Relaxed structures: Im-3m Li(100) on Fm-3m ScS(100)

10 cells of Li(100) on 9 of ScS(100), with [013] along [011]; the film is strained by +0.5% and +0.5% in the plane and −0.7% along its normal. The learned potential PET-MAD placed the film on the substrate, for up to three pairs of terminations. DFT then relaxed up to 6 Å on each side of the interface, with the rest of the substrate held and the rest of the film rigid, and the same atoms of each slab alone.

The interface (Li70S45Sc45), relaxed in r2SCAN+rVV10:
160
Lattice="11.0414 0 0 0 11.0414 0 0 0 38.4" pbc="T T F"
S 1.84 1.835 7.601
S 5.52 1.835 7.601
S 9.201 1.835 7.601
S 1.84 5.516 7.601
S 5.52 5.516 7.601
S 9.201 5.516 7.601
S 1.84 9.196 7.601
S 5.52 9.196 7.601
S 9.201 9.196 7.601
Sc 0 3.675 7.907
Sc 3.68 3.675 7.907
Sc 7.361 3.675 7.907
Sc 0 7.355 7.907
Sc 3.68 7.355 7.907
Sc 7.361 7.355 7.907
Sc 0 11.036 7.907
Sc 3.68 11.036 7.907
Sc 7.361 11.036 7.907
Sc 1.841 1.836 10.286
Sc 5.521 1.836 10.286
Sc 9.202 1.836 10.286
Sc 1.841 5.517 10.286
Sc 5.521 5.517 10.286
Sc 9.202 5.517 10.286
Sc 1.841 9.197 10.286
Sc 5.521 9.197 10.286
Sc 9.202 9.197 10.286
S 3.679 3.676 10.369
S 7.36 3.676 10.369
S 11.04 3.676 10.369
S 3.679 7.356 10.369
S 7.36 7.356 10.369
S 11.04 7.356 10.369
S 3.679 11.037 10.369
S 7.36 11.037 10.369
S 11.04 11.037 10.369
Sc 0 0 12.912
Sc 3.68 0 12.912
Sc 7.361 0 12.912
S 1.84 1.84 12.912
S 5.521 1.84 12.912
S 9.201 1.84 12.912
Sc 0 3.68 12.912
Sc 3.68 3.68 12.912
Sc 7.361 3.68 12.912
S 1.84 5.521 12.912
S 5.521 5.521 12.912
S 9.201 5.521 12.912
Sc 0 7.361 12.912
Sc 3.68 7.361 12.912
Sc 7.361 7.361 12.912
S 1.84 9.201 12.912
S 5.521 9.201 12.912
S 9.201 9.201 12.912
S 0.003 0.003 15.5
S 3.681 0.001 15.506
S 7.358 0 15.501
Sc 1.841 1.843 15.519
Sc 5.525 1.843 15.532
Sc 9.199 1.838 15.513
S 3.683 3.682 15.485
S 7.362 3.683 15.49
S 11.04 3.681 15.495
Sc 1.838 5.521 15.521
Sc 5.522 5.523 15.52
Sc 9.201 5.522 15.53
S 3.678 7.362 15.484
S 7.362 7.363 15.498
S 11.04 7.361 15.488
Sc 1.836 9.201 15.531
Sc 5.519 9.2 15.52
Sc 9.202 9.205 15.513
Sc 0.018 0.013 18.041
Sc 0.005 3.678 18.037
Sc 3.692 3.695 18.013
Sc 7.358 3.695 18.019
Sc 0.002 7.351 18.015
Sc 3.666 7.352 18.012
Sc 7.355 7.366 18.043
Sc 7.343 11.033 18.042
Sc 3.68 0.004 18.064
S 9.195 1.841 18.094
S 1.854 1.851 18.094
S 5.526 1.851 18.135
S 1.837 5.518 18.102
S 5.521 5.529 18.1
S 9.201 5.522 18.128
S 1.834 9.196 18.131
S 5.506 9.195 18.098
S 9.207 9.205 18.093
Li 9.147 1.902 20.367
Li 2.132 2.06 20.359
Li 1.842 5.441 20.404
Li 9.217 5.505 20.449
Li 5.464 5.628 20.396
Li 5.199 9.002 20.364
Li 9.284 9.135 20.365
Li 5.6 2.062 20.474
Li 1.756 9.008 20.468
Li 0.378 0.239 21.624
Li 6.984 10.815 21.61
Li 3.675 0.031 21.78
Li 7.115 7.636 21.941
Li 0.25 3.406 21.988
Li 3.816 3.865 22.028
Li 3.5 7.211 22.029
Li 7.377 4.252 22.137
Li 10.962 6.862 22.162
Li 8.682 1.614 22.938
Li 9.637 9.541 22.942
Li 5.928 2.352 23.719
Li 1.375 8.781 23.707
Li 4.576 9.348 23.837
Li 2.739 1.744 23.85
Li 1.929 5.146 23.925
Li 5.389 5.968 23.919
Li 9.675 4.111 24.107
Li 8.654 7.063 24.141
Li 10.91 0.732 24.317
Li 7.415 10.416 24.326
Li 5.305 0.598 25.778
Li 8.618 1.702 25.778
Li 0.889 2.806 25.778
Li 4.201 3.91 25.778
Li 7.514 5.014 25.778
Li 10.826 6.119 25.778
Li 3.097 7.223 25.778
Li 6.409 8.327 25.778
Li 9.722 9.431 25.778
Li 1.993 10.535 25.778
Li 10.824 0.602 27.45
Li 3.095 1.706 27.45
Li 6.408 2.81 27.45
Li 9.72 3.914 27.45
Li 1.991 5.018 27.45
Li 5.303 6.122 27.45
Li 8.616 7.226 27.45
Li 0.887 8.331 27.45
Li 4.199 9.435 27.45
Li 7.512 10.539 27.45
Li 5.304 0.608 29.108
Li 8.616 1.712 29.108
Li 0.887 2.817 29.108
Li 4.199 3.921 29.108
Li 7.512 5.025 29.108
Li 10.824 6.129 29.108
Li 3.095 7.233 29.108
Li 6.408 8.337 29.108
Li 9.72 9.441 29.108
Li 1.991 10.546 29.108
Li 10.821 0.61 30.942
Li 3.092 1.714 30.942
Li 6.405 2.819 30.942
Li 9.717 3.923 30.942
Li 1.988 5.027 30.942
Li 5.301 6.131 30.942
Li 8.613 7.235 30.942
Li 0.884 8.339 30.942
Li 4.197 9.444 30.942
Li 7.509 10.548 30.942

The strained slab of Im-3m Li(100) alone (Li70), relaxed in r2SCAN+rVV10:
70
Lattice="11.0414 0 0 0 11.0414 0 0 0 24" pbc="T T F"
Li 10.81 0.609 6.834
Li 3.081 1.713 6.834
Li 6.394 2.818 6.834
Li 9.706 3.922 6.834
Li 1.977 5.026 6.834
Li 5.289 6.13 6.834
Li 8.602 7.234 6.834
Li 0.873 8.338 6.834
Li 4.185 9.442 6.834
Li 7.498 10.546 6.834
Li 5.292 0.607 8.669
Li 8.604 1.711 8.669
Li 0.875 2.815 8.669
Li 4.188 3.919 8.669
Li 7.5 5.023 8.669
Li 10.813 6.128 8.669
Li 3.084 7.232 8.669
Li 6.396 8.336 8.669
Li 9.709 9.44 8.669
Li 1.98 10.544 8.669
Li 10.814 0.601 10.328
Li 3.085 1.705 10.328
Li 6.397 2.809 10.328
Li 9.709 3.914 10.328
Li 1.98 5.018 10.328
Li 5.293 6.122 10.328
Li 8.605 7.226 10.328
Li 0.876 8.33 10.328
Li 4.189 9.434 10.328
Li 7.501 10.538 10.328
Li 5.294 0.598 12.001
Li 8.606 1.702 12.001
Li 0.877 2.806 12.001
Li 4.19 3.91 12.001
Li 7.502 5.014 12.001
Li 10.815 6.118 12.001
Li 3.086 7.222 12.001
Li 6.398 8.326 12.001
Li 9.71 9.431 12.001
Li 1.982 10.535 12.001
Li 10.813 0.601 13.673
Li 3.084 1.705 13.673
Li 6.396 2.809 13.673
Li 9.709 3.914 13.673
Li 1.98 5.018 13.673
Li 5.292 6.122 13.673
Li 8.605 7.226 13.673
Li 0.876 8.33 13.673
Li 4.188 9.434 13.673
Li 7.5 10.538 13.673
Li 5.292 0.608 15.332
Li 8.605 1.712 15.332
Li 0.876 2.816 15.332
Li 4.188 3.92 15.332
Li 7.5 5.024 15.332
Li 10.813 6.128 15.332
Li 3.084 7.233 15.332
Li 6.396 8.337 15.332
Li 9.709 9.441 15.332
Li 1.98 10.545 15.332
Li 10.81 0.61 17.166
Li 3.081 1.714 17.166
Li 6.394 2.818 17.166
Li 9.706 3.922 17.166
Li 1.977 5.026 17.166
Li 5.289 6.131 17.166
Li 8.602 7.235 17.166
Li 0.873 8.339 17.166
Li 4.185 9.443 17.166
Li 7.498 10.547 17.166
